Relaxed crystal structures

FeGa (Pm-3m), no spin, relaxed in r2SCAN:
{"group": "Pm-3m", "cell": {"a": 2.855}, "sites": [["Fe", "1a", 0, 0, 0], ["Ga", "1b", 0.5, 0.5, 0.5]]}

FeCuGa (P63/mmc), relaxed in r2SCAN:
{"group": "P6_3/mmc", "cell": {"a": 4.134, "c": 5.139}, "sites": [["Fe", "2a", 0, 0, 0], ["Ga", "2c", "1/3", "2/3", 0.25], ["Cu", "2d", "1/3", "2/3", 0.75]]}

Mn2Fe2GaGe (P3m1), relaxed in r2SCAN:
{"group": "P3m1", "cell": {"a": 4.144, "c": 5.223}, "sites": [["Mn", "1a", 0, 0, 0], ["Mn", "1a", 0, 0, 0.4973], ["Fe", "1b", "1/3", "2/3", 0.7087], ["Fe", "1c", "2/3", "1/3", 0.2913], ["Ga", "1b", "1/3", "2/3", 0.2344], ["Ge", "1c", "2/3", "1/3", 0.7615]]}

FeGa (Pnma), relaxed in r2SCAN:
{"group": "Pnma", "cell": {"a": 4.754, "b": 4.217, "c": 5.201}, "sites": [["Fe", "4c", 0.0756, 0.25, 0.1193], ["Ga", "4c", 0.1065, 0.25, 0.6223]]}

Fe2GaGe (P4/mmm), relaxed in r2SCAN:
{"group": "P4/mmm", "cell": {"a": 3.71, "c": 3.861}, "sites": [["Fe", "2e", 0, 0.5, 0.5], ["Ga", "1a", 0, 0, 0], ["Ge", "1c", 0.5, 0.5, 0]]}

Fe2ZnGa (P4/mmm), relaxed in r2SCAN:
{"group": "P4/mmm", "cell": {"a": 3.666, "c": 3.802}, "sites": [["Fe", "2e", 0, 0.5, 0.5], ["Ga", "1a", 0, 0, 0], ["Zn", "1c", 0.5, 0.5, 0]]}

Fe5Ga3 (I4/mmm), relaxed in r2SCAN:
{"group": "I4/mmm", "cell": {"a": 5.24, "c": 7.395}, "sites": [["Fe", "8f", 0.25, 0.25, 0.25], ["Fe", "2a", 0, 0, 0], ["Ga", "2b", 0, 0, 0.5], ["Ga", "4c", 0, 0.5, 0]]}

Fe5GaGe2 (I4/mmm), relaxed in r2SCAN:
{"group": "I4/mmm", "cell": {"a": 5.24, "c": 7.494}, "sites": [["Fe", "8f", 0.25, 0.25, 0.25], ["Fe", "2a", 0, 0, 0], ["Ga", "2b", 0, 0, 0.5], ["Ge", "4c", 0, 0.5, 0]]}

Fe9Ga7 (Cmmm), relaxed in r2SCAN:
{"group": "Cmmm", "cell": {"a": 7.543, "b": 14.843, "c": 3.657}, "sites": [["Fe", "2a", 0, 0, 0], ["Fe", "4h", 0.2506, 0, 0.5], ["Fe", "8p", 0.2498, 0.1254, 0], ["Fe", "4f", 0.25, 0.25, 0.5], ["Ga", "4j", 0, 0.1197, 0.5], ["Ga", "4i", 0, 0.2483, 0], ["Ga", "4j", 0, 0.3738, 0.5], ["Ga", "2b", 0.5, 0, 0]]}
